Relaxed structures from a DFT study of atomic H adsorbed on α-cristobalite SiO2(101) with 4.9 Si-H per nm²

They can include metastable forms and reference structures, such as a clean host or a free molecule. Learned potentials proposed many of the starting structures, and made any amorphous part.

A slab (H17O56Si32, net moment 1 μB), relaxed in r2SCAN+rVV10 with the first 40 atoms held:
105
Lattice="12.8567 0 0 -2.0524 12.6918 0 0 0 25" pbc="T T F"
H 7.08 2.814 5
H 3.353 5.987 5
H -0.375 9.16 5
H 8.755 12.333 5
H 1.73 0.184 5.474
H 10.859 3.357 5.474
H 7.132 6.53 5.474
H 3.405 9.703 5.474
O 5.86 1.102 6.332
O 2.133 4.275 6.332
O 11.262 7.448 6.332
O 7.535 10.621 6.332
Si 6.589 2.542 6.355
Si 2.862 5.715 6.355
Si -0.866 8.888 6.355
Si 8.264 12.061 6.355
Si 2.254 0.294 6.843
O 9.267 0.518 6.773
Si 11.383 3.467 6.843
O 5.539 3.691 6.773
Si 7.656 6.64 6.843
O 1.812 6.864 6.773
Si 3.929 9.813 6.843
O 10.941 10.037 6.773
O 0 2.816 6.898
O 9.129 5.989 6.898
O 5.402 9.162 6.898
O 1.675 12.335 6.898
Si 5.232 0.017 7.345
O 2.383 1.84 7.29
Si 1.505 3.19 7.345
O 11.512 5.013 7.29
Si 10.634 6.363 7.345
O 7.785 8.186 7.29
Si 6.907 9.536 7.345
O 4.058 11.358 7.29
O 7.806 2.577 7.414
O 4.078 5.75 7.414
O 0.351 8.923 7.414
O 9.48 12.096 7.414
Si 9.104 1.718 7.844
Si 5.376 4.892 7.844
Si 1.649 8.065 7.845
Si 10.778 11.238 7.845
O 10.407 2.673 7.865
O 6.68 5.846 7.865
O 2.953 9.019 7.865
O -0.774 12.192 7.865
O 5.266 0.643 8.835
O 1.538 3.816 8.835
O 10.666 6.99 8.835
O 6.939 10.162 8.835
O 8.901 1.12 9.328
O 5.17 4.297 9.328
O 1.447 7.471 9.33
O 10.576 10.645 9.33
Si 4.7 0.372 10.321
O 0.214 2.118 10.322
Si 0.971 3.546 10.32
O 9.347 5.296 10.323
Si 10.105 6.727 10.324
O 5.626 8.462 10.328
Si 6.377 9.893 10.322
O 1.895 11.634 10.323
O 3.661 1.538 10.729
O -0.065 4.714 10.727
O 9.068 7.893 10.732
O 5.337 11.059 10.729
Si 9.508 1.277 10.817
Si 5.776 4.454 10.818
Si 2.054 7.628 10.819
Si -1.673 10.804 10.819
O 10.974 0.606 10.903
O 7.243 3.774 10.889
O 3.521 6.959 10.9
O -0.208 10.131 10.901
O 9.666 2.837 11.225
O 5.93 6.007 11.239
O 2.203 9.182 11.241
O -1.521 12.359 11.238
Si 12.482 1.005 11.341
Si 8.753 4.177 11.345
Si 5.03 7.349 11.344
Si 1.301 10.523 11.342
O 5.901 0.402 11.403
O 2.172 3.571 11.402
O 11.309 6.752 11.402
O 7.579 9.928 11.401
O 8.514 0.525 11.839
Si 3.49 2.726 11.823
O 4.786 3.695 11.839
Si -0.234 5.901 11.824
O 1.064 6.867 11.839
Si 8.895 9.081 11.827
O 10.192 10.049 11.842
Si 5.166 12.247 11.824
H 12.522 1.516 12.72
H 5.07 7.857 12.723
H 1.342 11.036 12.72
H 3.311 2.181 13.173
H -0.412 5.354 13.172
H 8.712 8.539 13.176
H 4.988 11.703 13.173
H 9.455 5.658 14.258
H 9.737 6.044 14.828

A slab (H17O56Si32, net moment 1 μB), relaxed in r2SCAN+rVV10 with the first 40 atoms held:
105
Lattice="12.8567 0 0 -2.0524 12.6918 0 0 0 25" pbc="T T F"
H 7.08 2.814 5
H 3.353 5.987 5
H -0.375 9.16 5
H 8.755 12.333 5
H 1.73 0.184 5.474
H 10.859 3.357 5.474
H 7.132 6.53 5.474
H 3.405 9.703 5.474
O 5.86 1.102 6.332
O 2.133 4.275 6.332
O 11.262 7.448 6.332
O 7.535 10.621 6.332
Si 6.589 2.542 6.355
Si 2.862 5.715 6.355
Si -0.866 8.888 6.355
Si 8.264 12.061 6.355
Si 2.254 0.294 6.843
O 9.267 0.518 6.773
Si 11.383 3.467 6.843
O 5.539 3.691 6.773
Si 7.656 6.64 6.843
O 1.812 6.864 6.773
Si 3.929 9.813 6.843
O 10.941 10.037 6.773
O 0 2.816 6.898
O 9.129 5.989 6.898
O 5.402 9.162 6.898
O 1.675 12.335 6.898
Si 5.232 0.017 7.345
O 2.383 1.84 7.29
Si 1.505 3.19 7.345
O 11.512 5.013 7.29
Si 10.634 6.363 7.345
O 7.785 8.186 7.29
Si 6.907 9.536 7.345
O 4.058 11.358 7.29
O 7.806 2.577 7.414
O 4.078 5.75 7.414
O 0.351 8.923 7.414
O 9.48 12.096 7.414
Si 9.104 1.719 7.845
Si 5.376 4.892 7.845
Si 1.649 8.065 7.844
Si 10.778 11.238 7.844
O 10.408 2.673 7.865
O 6.68 5.846 7.865
O 2.953 9.019 7.865
O -0.774 12.192 7.865
O 5.266 0.645 8.835
O 1.538 3.816 8.835
O 10.667 6.989 8.835
O 6.939 10.162 8.836
O 8.901 1.125 9.33
O 5.173 4.299 9.33
O 1.446 7.468 9.328
O 10.575 10.642 9.328
Si 4.7 0.381 10.321
O 0.215 2.122 10.327
Si 0.971 3.55 10.321
O 9.346 5.29 10.325
Si 10.1 6.72 10.321
O 5.613 8.464 10.322
Si 6.37 9.893 10.32
O 1.889 11.643 10.317
O 3.663 1.548 10.727
O -0.065 4.719 10.727
O 9.062 7.887 10.727
O 5.334 11.061 10.726
Si 9.506 1.284 10.82
Si 5.779 4.459 10.82
Si 2.052 7.626 10.818
Si -1.678 10.803 10.819
O 10.972 0.614 10.905
O 7.244 3.787 10.904
O 3.516 6.953 10.905
O -0.212 10.122 10.896
O 9.655 2.838 11.241
O 5.93 6.013 11.239
O 2.211 9.186 11.224
O -1.525 12.358 11.231
Si 12.482 1.006 11.343
Si 8.753 4.179 11.344
Si 5.025 7.352 11.342
Si 1.3 10.527 11.346
O 5.901 0.407 11.401
O 2.172 3.579 11.403
O 11.3 6.75 11.404
O 7.569 9.918 11.404
O 8.513 0.523 11.839
Si 3.49 2.734 11.824
O 4.785 3.703 11.841
Si -0.238 5.905 11.824
O 1.056 6.877 11.841
Si 8.89 9.075 11.822
O 10.183 10.047 11.837
Si 5.164 12.248 11.823
H 12.527 1.512 12.723
H 8.795 4.691 12.722
H 5.066 7.865 12.72
H 3.311 2.186 13.172
H -0.416 5.358 13.172
H 8.714 8.529 13.171
H 4.984 11.702 13.171
H -0.456 11.367 14.176
H -1.129 11.075 14.299

A slab (H17O56Si32, net moment 1 μB), relaxed in r2SCAN+rVV10 with the first 40 atoms held:
105
Lattice="12.8567 0 0 -2.0524 12.6918 0 0 0 25" pbc="T T F"
H 7.08 2.814 5
H 3.353 5.987 5
H -0.375 9.16 5
H 8.755 12.333 5
H 1.73 0.184 5.474
H 10.859 3.357 5.474
H 7.132 6.53 5.474
H 3.405 9.703 5.474
O 5.86 1.102 6.332
O 2.133 4.275 6.332
O 11.262 7.448 6.332
O 7.535 10.621 6.332
Si 6.589 2.542 6.355
Si 2.862 5.715 6.355
Si -0.866 8.888 6.355
Si 8.264 12.061 6.355
Si 2.254 0.294 6.843
O 9.267 0.518 6.773
Si 11.383 3.467 6.843
O 5.539 3.691 6.773
Si 7.656 6.64 6.843
O 1.812 6.864 6.773
Si 3.929 9.813 6.843
O 10.941 10.037 6.773
O 0 2.816 6.898
O 9.129 5.989 6.898
O 5.402 9.162 6.898
O 1.675 12.335 6.898
Si 5.232 0.017 7.345
O 2.383 1.84 7.29
Si 1.505 3.19 7.345
O 11.512 5.013 7.29
Si 10.634 6.363 7.345
O 7.785 8.186 7.29
Si 6.907 9.536 7.345
O 4.058 11.358 7.29
O 7.806 2.577 7.414
O 4.078 5.75 7.414
O 0.351 8.923 7.414
O 9.48 12.096 7.414
Si 9.104 1.719 7.845
Si 5.376 4.892 7.845
Si 1.649 8.065 7.844
Si 10.778 11.238 7.844
O 10.408 2.673 7.865
O 6.68 5.846 7.865
O 2.953 9.019 7.865
O -0.774 12.191 7.865
O 5.265 0.645 8.835
O 1.538 3.816 8.836
O 10.667 6.99 8.835
O 6.94 10.162 8.835
O 8.903 1.125 9.33
O 5.174 4.298 9.33
O 1.447 7.466 9.328
O 10.573 10.645 9.329
Si 4.705 0.381 10.324
O 0.228 2.114 10.331
Si 0.976 3.546 10.323
O 9.353 5.286 10.323
Si 10.104 6.717 10.321
O 5.619 8.463 10.323
Si 6.374 9.891 10.321
O 1.896 11.64 10.323
O 3.667 1.546 10.733
O -0.064 4.71 10.732
O 9.063 7.88 10.731
O 5.338 11.058 10.731
Si 9.511 1.281 10.82
Si 5.783 4.457 10.819
Si 2.055 7.622 10.817
Si -1.677 10.799 10.819
O 10.978 0.613 10.901
O 7.248 3.785 10.9
O 3.52 6.95 10.901
O -0.209 10.12 10.888
O 9.658 2.835 11.243
O 5.935 6.012 11.238
O 2.213 9.182 11.225
O -1.523 12.351 11.245
Si 12.487 1.002 11.347
Si 8.757 4.176 11.342
Si 5.029 7.349 11.341
Si 1.301 10.522 11.344
O 5.909 0.408 11.4
O 2.18 3.581 11.402
O 11.306 6.747 11.402
O 7.577 9.917 11.402
O 8.521 0.519 11.84
Si 3.495 2.734 11.827
O 4.792 3.701 11.842
Si -0.234 5.9 11.825
O 1.062 6.869 11.839
Si 8.893 9.07 11.824
O 10.191 10.037 11.838
Si 5.17 12.247 11.825
H 12.525 1.512 12.725
H 8.797 4.69 12.719
H 5.067 7.861 12.719
H 3.315 2.192 13.177
H -0.414 5.358 13.175
H 8.714 8.527 13.174
H 4.987 11.704 13.174
H 0.285 12.008 14.093
H 0.006 12.364 14.684

A slab (H17O56Si32, net moment 1 μB), relaxed in r2SCAN+rVV10 with the first 40 atoms held:
105
Lattice="12.8567 0 0 -2.0524 12.6918 0 0 0 25" pbc="T T F"
H 7.08 2.814 5
H 3.353 5.987 5
H -0.375 9.16 5
H 8.755 12.333 5
H 1.73 0.184 5.474
H 10.859 3.357 5.474
H 7.132 6.53 5.474
H 3.405 9.703 5.474
O 5.86 1.102 6.332
O 2.133 4.275 6.332
O 11.262 7.448 6.332
O 7.535 10.621 6.332
Si 6.589 2.542 6.355
Si 2.862 5.715 6.355
Si -0.866 8.888 6.355
Si 8.264 12.061 6.355
Si 2.254 0.294 6.843
O 9.267 0.518 6.773
Si 11.383 3.467 6.843
O 5.539 3.691 6.773
Si 7.656 6.64 6.843
O 1.812 6.864 6.773
Si 3.929 9.813 6.843
O 10.941 10.037 6.773
O 0 2.816 6.898
O 9.129 5.989 6.898
O 5.402 9.162 6.898
O 1.675 12.335 6.898
Si 5.232 0.017 7.345
O 2.383 1.84 7.29
Si 1.505 3.19 7.345
O 11.512 5.013 7.29
Si 10.634 6.363 7.345
O 7.785 8.186 7.29
Si 6.907 9.536 7.345
O 4.058 11.358 7.29
O 7.806 2.577 7.414
O 4.078 5.75 7.414
O 0.351 8.923 7.414
O 9.48 12.096 7.414
Si 9.104 1.719 7.845
Si 5.376 4.892 7.844
Si 1.649 8.065 7.845
Si 10.778 11.238 7.845
O 10.408 2.673 7.865
O 6.68 5.846 7.865
O 2.953 9.019 7.865
O -0.774 12.192 7.865
O 5.266 0.643 8.835
O 1.539 3.816 8.836
O 10.666 6.987 8.836
O 6.94 10.163 8.835
O 8.901 1.126 9.33
O 5.17 4.299 9.329
O 1.446 7.471 9.329
O 10.575 10.643 9.329
Si 4.705 0.367 10.321
O 0.23 2.108 10.324
Si 0.979 3.54 10.322
O 9.363 5.277 10.328
Si 10.108 6.711 10.323
O 5.633 8.45 10.32
Si 6.379 9.884 10.321
O 1.903 11.627 10.323
O 3.664 1.528 10.736
O -0.063 4.702 10.736
O 9.065 7.872 10.736
O 5.334 11.042 10.738
Si 9.511 1.275 10.819
Si 5.782 4.451 10.816
Si 2.056 7.623 10.818
Si -1.672 10.796 10.818
O 10.979 0.61 10.894
O 7.25 3.783 10.885
O 3.523 6.955 10.895
O -0.205 10.127 10.896
O 5.931 6.002 11.246
O 2.204 9.176 11.245
O -1.523 12.348 11.246
Si 12.487 1 11.341
O 9.653 2.826 11.253
Si 8.755 4.17 11.344
Si 5.031 7.345 11.34
Si 1.303 10.518 11.341
O 5.91 0.396 11.399
O 2.183 3.57 11.401
O 11.313 6.745 11.4
O 7.583 9.915 11.399
O 8.526 0.501 11.836
Si 3.497 2.721 11.826
O 4.796 3.686 11.837
Si -0.23 5.895 11.825
O 1.069 6.858 11.839
Si 8.897 9.066 11.825
O 10.196 10.031 11.837
Si 5.17 12.236 11.826
H 12.522 1.513 12.719
H 8.784 4.686 12.721
H 5.068 7.862 12.716
H 1.34 11.033 12.718
H 3.317 2.181 13.177
H -0.412 5.355 13.176
H 8.716 8.528 13.177
H 4.986 11.7 13.178
H 6.963 2.384 13.474

A slab (H17O56Si32, net moment 1 μB), relaxed in r2SCAN+rVV10 with the first 40 atoms held:
105
Lattice="12.8567 0 0 -2.0524 12.6918 0 0 0 25" pbc="T T F"
H 7.08 2.814 5
H 3.353 5.987 5
H -0.375 9.16 5
H 8.755 12.333 5
H 1.73 0.184 5.474
H 10.859 3.357 5.474
H 7.132 6.53 5.474
H 3.405 9.703 5.474
O 5.86 1.102 6.332
O 2.133 4.275 6.332
O 11.262 7.448 6.332
O 7.535 10.621 6.332
Si 6.589 2.542 6.355
Si 2.862 5.715 6.355
Si -0.866 8.888 6.355
Si 8.264 12.061 6.355
Si 2.254 0.294 6.843
O 9.267 0.518 6.773
Si 11.383 3.467 6.843
O 5.539 3.691 6.773
Si 7.656 6.64 6.843
O 1.812 6.864 6.773
Si 3.929 9.813 6.843
O 10.941 10.037 6.773
O 0 2.816 6.898
O 9.129 5.989 6.898
O 5.402 9.162 6.898
O 1.675 12.335 6.898
Si 5.232 0.017 7.345
O 2.383 1.84 7.29
Si 1.505 3.19 7.345
O 11.512 5.013 7.29
Si 10.634 6.363 7.345
O 7.785 8.186 7.29
Si 6.907 9.536 7.345
O 4.058 11.358 7.29
O 7.806 2.577 7.414
O 4.078 5.75 7.414
O 0.351 8.923 7.414
O 9.48 12.096 7.414
Si 9.104 1.719 7.845
Si 5.376 4.892 7.844
Si 1.649 8.065 7.844
Si 10.778 11.238 7.845
O 10.408 2.673 7.865
O 6.68 5.846 7.865
O 2.953 9.019 7.865
O -0.774 12.192 7.865
O 5.265 0.643 8.835
O 1.537 3.816 8.836
O 10.666 6.989 8.835
O 6.94 10.162 8.835
O 8.9 1.125 9.33
O 5.172 4.299 9.329
O 1.448 7.467 9.328
O 10.575 10.645 9.33
Si 4.697 0.375 10.321
O 0.217 2.117 10.325
Si 0.971 3.547 10.321
O 9.346 5.288 10.323
Si 10.099 6.718 10.32
O 5.617 8.462 10.32
Si 6.372 9.892 10.32
O 1.886 11.64 10.324
O 3.661 1.544 10.727
O -0.067 4.714 10.729
O 9.061 7.884 10.728
O 5.333 11.058 10.728
Si 9.504 1.283 10.82
Si 5.778 4.457 10.819
Si 2.051 7.629 10.819
Si -1.678 10.802 10.821
O 10.97 0.613 10.904
O 7.243 3.785 10.903
O 3.517 6.959 10.91
O -0.213 10.132 10.906
O 9.653 2.837 11.243
O 5.929 6.011 11.24
O 2.201 9.186 11.229
O -1.529 12.356 11.243
Si 12.479 1.006 11.344
Si 8.752 4.178 11.343
Si 5.028 7.353 11.343
Si 1.297 10.525 11.341
O 5.898 0.4 11.403
O 2.172 3.576 11.403
O 11.299 6.747 11.403
O 7.572 9.918 11.403
O 8.511 0.522 11.839
Si 3.49 2.73 11.823
O 4.785 3.699 11.84
Si -0.238 5.902 11.823
O 1.055 6.873 11.837
Si 8.89 9.072 11.823
O 10.185 10.042 11.838
Si 5.163 12.245 11.823
H 12.52 1.518 12.722
H 8.794 4.692 12.72
H 5.075 7.867 12.72
H 1.344 11.032 12.722
H 3.311 2.183 13.172
H -0.415 5.357 13.173
H 8.711 8.527 13.172
H 4.984 11.699 13.172
H 2.772 8.285 13.925

A slab (H17O56Si32, net moment 1 μB), relaxed in r2SCAN+rVV10 with the first 40 atoms held:
105
Lattice="12.8567 0 0 -2.0524 12.6918 0 0 0 25" pbc="T T F"
H 7.08 2.814 5
H 3.353 5.987 5
H -0.375 9.16 5
H 8.755 12.333 5
H 1.73 0.184 5.474
H 10.859 3.357 5.474
H 7.132 6.53 5.474
H 3.405 9.703 5.474
O 5.86 1.102 6.332
O 2.133 4.275 6.332
O 11.262 7.448 6.332
O 7.535 10.621 6.332
Si 6.589 2.542 6.355
Si 2.862 5.715 6.355
Si -0.866 8.888 6.355
Si 8.264 12.061 6.355
Si 2.254 0.294 6.843
O 9.267 0.518 6.773
Si 11.383 3.467 6.843
O 5.539 3.691 6.773
Si 7.656 6.64 6.843
O 1.812 6.864 6.773
Si 3.929 9.813 6.843
O 10.941 10.037 6.773
O 0 2.816 6.898
O 9.129 5.989 6.898
O 5.402 9.162 6.898
O 1.675 12.335 6.898
Si 5.232 0.017 7.345
O 2.383 1.84 7.29
Si 1.505 3.19 7.345
O 11.512 5.013 7.29
Si 10.634 6.363 7.345
O 7.785 8.186 7.29
Si 6.907 9.536 7.345
O 4.058 11.358 7.29
O 7.806 2.577 7.414
O 4.078 5.75 7.414
O 0.351 8.923 7.414
O 9.48 12.096 7.414
Si 9.104 1.719 7.845
Si 5.376 4.892 7.844
Si 1.649 8.065 7.844
Si 10.778 11.238 7.845
O 10.408 2.673 7.865
O 6.68 5.846 7.865
O 2.953 9.019 7.865
O -0.774 12.192 7.865
O 5.261 0.643 8.835
O 1.538 3.817 8.835
O 10.665 6.991 8.834
O 6.942 10.16 8.835
O 8.901 1.125 9.331
O 5.173 4.297 9.329
O 1.446 7.471 9.329
O 10.575 10.646 9.33
Si 4.699 0.375 10.322
O 0.229 2.108 10.321
Si 0.973 3.543 10.32
O 9.348 5.288 10.318
Si 10.1 6.718 10.32
O 5.623 8.463 10.333
Si 6.379 9.891 10.321
O 1.908 11.631 10.337
O 3.655 1.535 10.732
O -0.071 4.704 10.729
O 9.059 7.881 10.732
O 5.337 11.065 10.713
Si 9.513 1.286 10.818
Si 5.78 4.453 10.818
Si 2.052 7.624 10.819
Si -1.672 10.798 10.819
O 10.978 0.615 10.899
O 7.246 3.784 10.9
O 3.519 6.956 10.899
O -0.204 10.133 10.893
O 9.659 2.839 11.239
O 5.929 6.007 11.241
O 2.201 9.176 11.246
O -1.527 12.35 11.25
Si 12.487 1.004 11.345
Si 8.755 4.179 11.34
Si 5.027 7.348 11.346
Si 1.303 10.519 11.348
O 5.913 0.426 11.394
O 2.175 3.577 11.401
O 11.303 6.744 11.399
O 7.582 9.926 11.4
O 8.522 0.524 11.843
Si 3.49 2.728 11.824
O 4.788 3.692 11.837
Si -0.238 5.895 11.821
O 1.06 6.859 11.835
Si 8.895 9.072 11.825
O 10.199 10.028 11.836
Si 5.166 12.247 11.826
H 12.528 1.523 12.719
H 8.796 4.693 12.717
H 5.064 7.855 12.725
H 1.334 11.027 12.727
H 3.31 2.185 13.175
H -0.419 5.352 13.171
H 8.71 8.53 13.174
H 8.263 11.96 13.616
H 8.807 11.804 14.098
